Relaxed surfaces of NaNdS2O8 (P-1)

Miller indices refer to the conventional cell with roughly a = 6.3 Å, b = 7.0 Å, c = 7.2 Å, alpha = 99.0°, beta = 96.3°, gamma = 90.9°. A slab's termination, or an adsorbate's site, needn't be the most stable one. Unless it was free, the lattice is the bulk crystal's, which may come from another functional.

A (001) slab with H2O added as an adsorbate (2 H, 4 Na, 4 Nd, 33 O and 8 S atoms), relaxed in r2SCAN with the first 36 atoms held:
51
Lattice="6.3126 0 0 -0.0848 6.9519 0 0 0 28.9327" pbc="T T F"
O 1.139 4.785 6.657
O 1.116 0.868 7.142
O 2.942 3.359 7.466
S 2.141 4.599 7.678
O 3.135 5.731 7.719
O 5.519 2.29 7.819
Na 5.408 4.711 7.883
S 0.168 1.228 8.197
Nd 3.303 1.131 8.348
O 5.628 0.087 8.621
O 1.467 4.538 9.015
O 1.032 1.676 9.345
O 3.545 2.858 10.11
O 3.371 0.043 10.538
O 5.329 4.414 10.707
Nd 1.302 3.441 11.142
S 4.483 3.291 11.19
O 5.408 2.199 11.538
O 1.451 5.82 11.602
S 2.418 6.929 11.74
Na 5.543 6.787 11.758
O 1.732 1.216 11.914
O 3.621 3.709 12.306
O 3.285 6.722 12.922
O 0.495 3.79 13.511
O 0.158 6.804 14.126
O 2.132 2.345 14.519
S 1.361 3.584 14.692
Na 4.55 3.726 14.675
O 2.328 4.693 14.831
O 4.769 1.362 14.895
S 5.694 0.27 15.242
Nd 2.562 0.12 15.291
O 4.763 6.099 15.726
O 0.493 3.518 15.894
O 0.319 0.703 16.323
O 2.809 1.888 17.081
O 2.351 6.001 17.457
O 4.562 3.44 17.778
Nd 0.551 2.427 18.109
S 3.708 2.302 18.21
Na 4.659 5.755 18.434
O 4.653 1.215 18.549
O 0.63 4.817 18.692
S 1.65 5.915 18.776
O 0.974 0.218 19.032
O 2.801 2.668 19.297
O 2.629 5.661 19.813
O 0.321 2.662 20.609
H 0.949 3.36 20.84
H 0.689 1.849 20.979

A (001) slab with NH3 added as an adsorbate (3 H, 1 N, 4 Na, 4 Nd, 32 O and 8 S atoms), relaxed in r2SCAN with the first 36 atoms held:
52
Lattice="6.3126 0 0 -0.0848 6.9519 0 0 0 28.9327" pbc="T T F"
O 1.139 4.785 6.657
O 1.116 0.868 7.142
O 2.942 3.359 7.466
S 2.141 4.599 7.678
O 3.135 5.731 7.719
O 5.519 2.29 7.819
Na 5.408 4.711 7.883
S 0.168 1.228 8.197
Nd 3.303 1.131 8.348
O 5.628 0.087 8.621
O 1.467 4.538 9.015
O 1.032 1.676 9.345
O 3.545 2.858 10.11
O 3.371 0.043 10.538
O 5.329 4.414 10.707
Nd 1.302 3.441 11.142
S 4.483 3.291 11.19
O 5.408 2.199 11.538
O 1.451 5.82 11.602
S 2.418 6.929 11.74
Na 5.543 6.787 11.758
O 1.732 1.216 11.914
O 3.621 3.709 12.306
O 3.285 6.722 12.922
O 0.495 3.79 13.511
O 0.158 6.804 14.126
O 2.132 2.345 14.519
S 1.361 3.584 14.692
Na 4.55 3.726 14.675
O 2.328 4.693 14.831
O 4.769 1.362 14.895
S 5.694 0.27 15.242
Nd 2.562 0.12 15.291
O 4.763 6.099 15.726
O 0.493 3.518 15.894
O 0.319 0.703 16.323
O 2.814 1.901 17.096
O 2.381 6.003 17.443
O 4.569 3.432 17.825
Nd 0.563 2.418 18.128
S 3.713 2.287 18.232
Na 4.681 5.754 18.353
O 4.655 1.191 18.548
O 0.657 4.815 18.665
S 1.678 5.908 18.762
O 1.005 0.206 19.025
O 2.814 2.633 19.336
O 2.664 5.644 19.792
N 0.137 2.67 20.666
H 5.511 2.887 20.978
H 0.759 3.401 20.995
H 0.418 1.8 21.105

A (001) slab (4 Na, 4 Nd, 32 O and 8 S atoms), relaxed in HSE06+D4 with the first 36 atoms held:
48
Lattice="6.3126 0 0 -0.0848 6.9519 0 0 0 28.9327" pbc="T T F"
O 1.139 4.785 6.657
O 1.116 0.868 7.142
O 2.942 3.359 7.466
S 2.141 4.599 7.678
O 3.135 5.731 7.719
O 5.519 2.29 7.819
Na 5.408 4.711 7.883
S 0.168 1.228 8.197
Nd 3.303 1.131 8.348
O 5.628 0.087 8.621
O 1.467 4.538 9.015
O 1.032 1.676 9.345
O 3.545 2.858 10.11
O 3.371 0.043 10.538
O 5.329 4.414 10.707
Nd 1.302 3.441 11.142
S 4.483 3.291 11.19
O 5.408 2.199 11.538
O 1.451 5.82 11.602
S 2.418 6.929 11.74
Na 5.543 6.787 11.758
O 1.732 1.216 11.914
O 3.621 3.709 12.306
O 3.285 6.722 12.922
O 0.495 3.79 13.511
O 0.158 6.804 14.126
O 2.132 2.345 14.519
S 1.361 3.584 14.692
Na 4.55 3.726 14.675
O 2.328 4.693 14.831
O 4.769 1.362 14.895
S 5.694 0.27 15.242
Nd 2.562 0.12 15.291
O 4.763 6.099 15.726
O 0.493 3.518 15.894
O 0.319 0.703 16.323
O 2.835 1.88 17.072
O 2.299 5.978 17.398
O 4.545 3.465 17.782
Nd 0.561 2.428 18.065
S 3.697 2.331 18.209
Na 4.677 5.796 18.542
O 4.655 1.278 18.589
O 0.641 4.786 18.683
S 1.627 5.914 18.726
O 0.917 0.197 18.939
O 2.751 2.693 19.256
O 2.626 5.727 19.742

A (001) slab with H2O added as an adsorbate (2 H, 4 Na, 4 Nd, 33 O and 8 S atoms), relaxed in HSE06+D4 with the first 36 atoms held:
51
Lattice="6.3126 0 0 -0.0848 6.9519 0 0 0 28.9327" pbc="T T F"
O 1.139 4.785 6.657
O 1.116 0.868 7.142
O 2.942 3.359 7.466
S 2.141 4.599 7.678
O 3.135 5.731 7.719
O 5.519 2.29 7.819
Na 5.408 4.711 7.883
S 0.168 1.228 8.197
Nd 3.303 1.131 8.348
O 5.628 0.087 8.621
O 1.467 4.538 9.015
O 1.032 1.676 9.345
O 3.545 2.858 10.11
O 3.371 0.043 10.538
O 5.329 4.414 10.707
Nd 1.302 3.441 11.142
S 4.483 3.291 11.19
O 5.408 2.199 11.538
O 1.451 5.82 11.602
S 2.418 6.929 11.74
Na 5.543 6.787 11.758
O 1.732 1.216 11.914
O 3.621 3.709 12.306
O 3.285 6.722 12.922
O 0.495 3.79 13.511
O 0.158 6.804 14.126
O 2.132 2.345 14.519
S 1.361 3.584 14.692
Na 4.55 3.726 14.675
O 2.328 4.693 14.831
O 4.769 1.362 14.895
S 5.694 0.27 15.242
Nd 2.562 0.12 15.291
O 4.763 6.099 15.726
O 0.493 3.518 15.894
O 0.319 0.703 16.323
O 2.809 1.88 17.068
O 2.34 6.003 17.438
O 4.559 3.428 17.745
Nd 0.55 2.427 18.089
S 3.708 2.3 18.184
Na 4.647 5.744 18.426
O 4.648 1.222 18.528
O 0.628 4.821 18.66
S 1.639 5.916 18.748
O 0.97 0.213 19.002
O 2.806 2.675 19.263
O 2.614 5.662 19.782
O 0.33 2.631 20.589
H 0.987 3.288 20.848
H 0.642 1.793 20.948

A (001) slab with NH3 added as an adsorbate (3 H, 1 N, 4 Na, 4 Nd, 32 O and 8 S atoms), relaxed in HSE06+D4 with the first 36 atoms held:
52
Lattice="6.3126 0 0 -0.0848 6.9519 0 0 0 28.9327" pbc="T T F"
O 1.139 4.785 6.657
O 1.116 0.868 7.142
O 2.942 3.359 7.466
S 2.141 4.599 7.678
O 3.135 5.731 7.719
O 5.519 2.29 7.819
Na 5.408 4.711 7.883
S 0.168 1.228 8.197
Nd 3.303 1.131 8.348
O 5.628 0.087 8.621
O 1.467 4.538 9.015
O 1.032 1.676 9.345
O 3.545 2.858 10.11
O 3.371 0.043 10.538
O 5.329 4.414 10.707
Nd 1.302 3.441 11.142
S 4.483 3.291 11.19
O 5.408 2.199 11.538
O 1.451 5.82 11.602
S 2.418 6.929 11.74
Na 5.543 6.787 11.758
O 1.732 1.216 11.914
O 3.621 3.709 12.306
O 3.285 6.722 12.922
O 0.495 3.79 13.511
O 0.158 6.804 14.126
O 2.132 2.345 14.519
S 1.361 3.584 14.692
Na 4.55 3.726 14.675
O 2.328 4.693 14.831
O 4.769 1.362 14.895
S 5.694 0.27 15.242
Nd 2.562 0.12 15.291
O 4.763 6.099 15.726
O 0.493 3.518 15.894
O 0.319 0.703 16.323
O 2.813 1.893 17.081
O 2.368 6.005 17.426
O 4.564 3.42 17.794
Nd 0.562 2.419 18.107
S 3.712 2.282 18.206
Na 4.673 5.747 18.336
O 4.651 1.195 18.522
O 0.654 4.818 18.638
S 1.666 5.909 18.736
O 0.996 0.201 18.996
O 2.82 2.631 19.305
O 2.646 5.649 19.764
N 0.136 2.638 20.639
H 5.504 2.836 20.945
H 0.745 3.367 20.991
H 0.422 1.758 21.055
